Relaxed surfaces of Co7ZnB4 (Cmmm)

Miller indices refer to the conventional cell with roughly a = 7.1 Å, b = 7.0 Å, c = 8.5 Å. A slab's termination, or an adsorbate's site, needn't be the most stable one. Unless it was free, the lattice is the bulk crystal's, which may come from another functional.

A (001) slab (32 B, 56 Co and 8 Zn atoms), relaxed in r2SCAN with the first 44 atoms held:
96
Lattice="7.0306 0 0 0 7.0822 0 0 0 29.7045" pbc="T T F"
Co 2.377 0 12.093
Co 4.653 0 12.093
Co 0 1.199 12.083
Co 3.515 2.343 12.083
Co 1.138 3.541 12.093
Co 5.892 3.541 12.093
Co 3.515 4.74 12.083
Co 0 5.884 12.083
B 1.758 1.771 12.98
B 5.273 1.771 12.98
B 1.758 5.312 12.98
B 5.273 5.312 12.98
Zn 1.198 0 14.228
Zn 5.832 0 14.228
Co 3.515 1.202 14.228
Co 0 2.339 14.228
Zn 2.317 3.541 14.228
Zn 4.713 3.541 14.228
Co 0 4.743 14.228
Co 3.515 5.88 14.228
B 1.758 1.771 15.476
B 5.273 1.771 15.476
B 1.758 5.312 15.476
B 5.273 5.312 15.476
Co 2.377 0 16.364
Co 4.653 0 16.364
Co 0 1.199 16.374
Co 3.515 2.343 16.374
Co 1.138 3.541 16.364
Co 5.892 3.541 16.364
Co 3.515 4.74 16.374
Co 0 5.884 16.374
B 1.758 1.771 17.425
B 5.273 1.771 17.425
B 1.758 5.312 17.425
B 5.273 5.312 17.425
Co 1.193 0 18.461
Co 5.838 0 18.461
Co 3.515 1.152 18.461
Co 0 2.39 18.461
Co 2.323 3.541 18.461
Co 4.708 3.541 18.461
Co 0 4.693 18.461
Co 3.515 5.931 18.461
B 1.758 1.771 7.194
B 5.273 1.771 7.194
B 1.758 5.312 7.194
B 5.273 5.312 7.194
Co 2.346 0 7.87
Co 4.684 0 7.87
Co 0 1.232 7.86
Co 3.515 2.309 7.86
Co 1.169 3.541 7.87
Co 5.861 3.541 7.87
Co 3.515 4.773 7.86
Co 0 5.851 7.86
B 1.758 1.771 9.022
B 5.273 1.771 9.022
B 1.758 5.312 9.022
B 5.273 5.312 9.022
Co 1.192 0 9.994
Co 5.839 0 9.994
Co 3.515 1.153 9.987
Co 0 2.388 9.987
Co 2.324 3.541 9.994
Co 4.707 3.541 9.994
Co 0 4.694 9.987
Co 3.515 5.929 9.987
B 1.758 1.771 11.023
B 5.273 1.771 11.023
B 1.758 5.312 11.023
B 5.273 5.312 11.023
B 1.758 1.771 19.528
B 5.273 1.771 19.528
B 1.758 5.312 19.528
B 5.273 5.312 19.528
Co 0 1.174 20.526
Co 3.515 2.367 20.526
Co 3.515 4.716 20.526
Co 0 5.908 20.526
Co 2.38 0 20.571
Co 4.651 0 20.571
Co 1.136 3.541 20.571
Co 5.895 3.541 20.571
B 1.758 1.771 21.499
B 5.273 1.771 21.499
B 1.758 5.312 21.499
B 5.273 5.312 21.499
Co 3.515 1.207 22.583
Co 0 2.334 22.583
Co 0 4.748 22.583
Co 3.515 5.875 22.583
Zn 1.23 0 22.833
Zn 5.801 0 22.833
Zn 2.286 3.541 22.833
Zn 4.745 3.541 22.833

A (011) slab (32 B, 56 Co and 8 Zn atoms), relaxed in r2SCAN:
96
Lattice="7.0306 0 0 0 11.0379 0 0 0 24.86" pbc="T T F"
Co 2.339 9.346 7.191
Co 4.692 9.346 7.191
Co 0 1.322 7.606
Co 3.515 7.039 7.606
B 1.64 0.135 7.769
B 5.391 0.135 7.769
B 1.837 5.895 7.86
B 5.194 5.895 7.86
Co 3.515 4.618 8.016
Co 0 10.051 8.041
Zn 2.285 2.271 8.155
Zn 4.746 2.271 8.155
Co 1.199 7.763 8.422
Co 5.832 7.763 8.422
B 1.558 4.303 8.462
B 5.472 4.303 8.462
Co 3.515 11.012 8.642
Co 0 5.503 8.696
B 1.753 9.748 9.107
B 5.278 9.748 9.107
Co 0 3.065 9.15
Co 3.515 8.574 9.282
Co 1.149 0.63 9.752
Co 5.881 0.63 9.752
Co 2.397 6.171 9.791
Co 4.633 6.171 9.791
Co 3.515 3.715 10.153
Co 0 9.266 10.249
B 1.756 8.093 10.441
B 5.274 8.093 10.441
B 1.774 2.401 10.489
B 5.257 2.401 10.489
Co 3.515 1.359 10.624
Co 0 6.904 10.644
Zn 1.187 4.491 10.963
Zn 5.843 4.491 10.963
Co 2.329 10.035 11.095
Co 4.702 10.035 11.095
Co 0 2.143 11.477
Co 3.515 7.684 11.55
B 1.765 6.56 11.71
B 5.266 6.56 11.71
B 1.764 0.948 11.761
B 5.266 0.948 11.761
Co 3.515 5.285 11.953
Co 0 10.809 11.96
Co 2.382 2.934 12.403
Co 4.649 2.934 12.403
Co 1.134 8.427 12.457
Co 5.897 8.427 12.457
Co 3.515 0.551 12.9
Co 0 6.076 12.907
B 1.751 10.413 13.099
B 5.28 10.413 13.099
B 1.75 4.8 13.15
B 5.28 4.8 13.15
Co 0 3.676 13.31
Co 3.515 9.218 13.383
Co 1.187 1.325 13.766
Co 5.844 1.325 13.766
Zn 2.328 6.869 13.897
Zn 4.703 6.869 13.897
Co 3.515 4.457 14.216
Co 0 10.001 14.236
B 1.759 3.267 14.419
B 5.271 3.267 14.419
B 1.742 8.959 14.371
B 5.289 8.959 14.371
Co 3.515 2.095 14.611
Co 0 7.645 14.707
Co 1.118 5.189 15.07
Co 5.913 5.189 15.07
Co 2.366 10.73 15.108
Co 4.665 10.73 15.108
Co 0 2.787 15.579
Co 3.515 8.296 15.71
B 1.762 1.613 15.753
B 5.268 1.613 15.753
Co 0 0.349 16.218
Co 3.515 5.857 16.164
Co 2.317 3.597 16.439
Co 4.714 3.597 16.439
B 1.957 7.058 16.399
B 5.074 7.058 16.399
Zn 1.231 9.089 16.705
Zn 5.8 9.089 16.705
Co 3.515 1.31 16.819
Co 0 6.742 16.844
B 1.679 5.465 17
B 5.352 5.465 17
B 1.875 0.187 17.091
B 5.155 0.187 17.091
Co 0 4.322 17.254
Co 3.515 10.038 17.253
Co 1.176 2.014 17.67
Co 5.854 2.014 17.67

A (101) slab (32 B, 56 Co and 8 Zn atoms), relaxed in r2SCAN:
96
Lattice="7.0822 0 0 0 11.0049 0 0 0 24.8007" pbc="T T F"
Co 1.171 1.707 7.142
Co 5.911 1.707 7.142
Zn 3.541 9.739 7.428
Co 0 4.035 7.547
Co 3.541 1.129 7.835
B 1.648 5.174 7.764
B 5.435 5.174 7.764
Co 0 6.476 7.838
B 1.782 10.896 7.832
B 5.3 10.896 7.832
Co 2.358 3.324 8.359
Co 4.724 3.324 8.359
B 1.886 6.749 8.383
B 5.196 6.749 8.383
Co 1.212 8.784 8.407
Co 5.87 8.784 8.407
Co 0 0.039 8.725
Co 3.541 5.576 8.665
B 1.773 1.346 9.067
B 5.309 1.346 9.067
Zn 3.541 7.987 9.13
Co 0 2.504 9.289
Co 1.187 4.938 9.747
Co 5.896 4.938 9.747
Co 2.372 10.443 9.739
Co 4.71 10.443 9.739
Co 3.541 1.803 10.147
Zn 0 7.282 10.069
B 1.768 2.974 10.361
B 5.314 2.974 10.361
Co 3.541 4.199 10.548
B 1.783 8.638 10.495
B 5.299 8.638 10.495
Co 0 9.686 10.556
Co 2.37 6.542 11.037
Co 4.713 6.542 11.037
Co 1.15 1.029 11.054
Co 5.932 1.029 11.054
Co 3.541 8.878 11.498
Co 0 3.375 11.558
B 1.784 4.414 11.624
B 5.299 4.414 11.624
B 1.77 10.112 11.738
B 5.312 10.112 11.738
Zn 0 5.79 11.942
Co 3.541 0.258 11.975
Co 2.35 2.615 12.4
Co 4.732 2.615 12.4
Co 1.191 8.166 12.4
Co 5.891 8.166 12.4
Co 0 10.523 12.825
Zn 3.541 4.992 12.858
B 1.771 0.669 13.062
B 5.311 0.669 13.062
B 1.757 6.367 13.176
B 5.325 6.367 13.176
Co 3.541 7.407 13.242
Co 0 1.903 13.302
Co 2.391 9.753 13.746
Co 4.691 9.753 13.746
Co 1.171 4.239 13.763
Co 5.911 4.239 13.763
Co 3.541 1.095 14.243
B 1.758 2.144 14.304
B 5.324 2.144 14.304
Co 0 6.582 14.252
B 1.773 7.807 14.439
B 5.309 7.807 14.439
Zn 3.541 3.499 14.731
Co 0 8.978 14.653
Co 1.169 0.338 15.061
Co 5.913 0.338 15.061
Co 2.354 5.843 15.053
Co 4.728 5.843 15.053
Co 3.541 8.277 15.511
Zn 0 2.794 15.669
B 1.768 9.436 15.733
B 5.314 9.436 15.733
Co 0 5.206 16.135
Co 3.541 10.742 16.075
Co 2.329 1.998 16.393
Co 4.754 1.998 16.393
B 1.655 4.032 16.417
B 5.427 4.032 16.417
Co 1.183 7.457 16.441
Co 5.899 7.457 16.441
Co 3.541 4.305 16.962
B 1.894 5.607 17.036
B 5.189 5.607 17.036
Co 0 9.653 16.964
B 1.759 10.89 16.968
B 5.323 10.89 16.968
Co 3.541 6.747 17.253
Zn 0 1.042 17.372
Co 2.37 9.074 17.658
Co 4.713 9.074 17.658
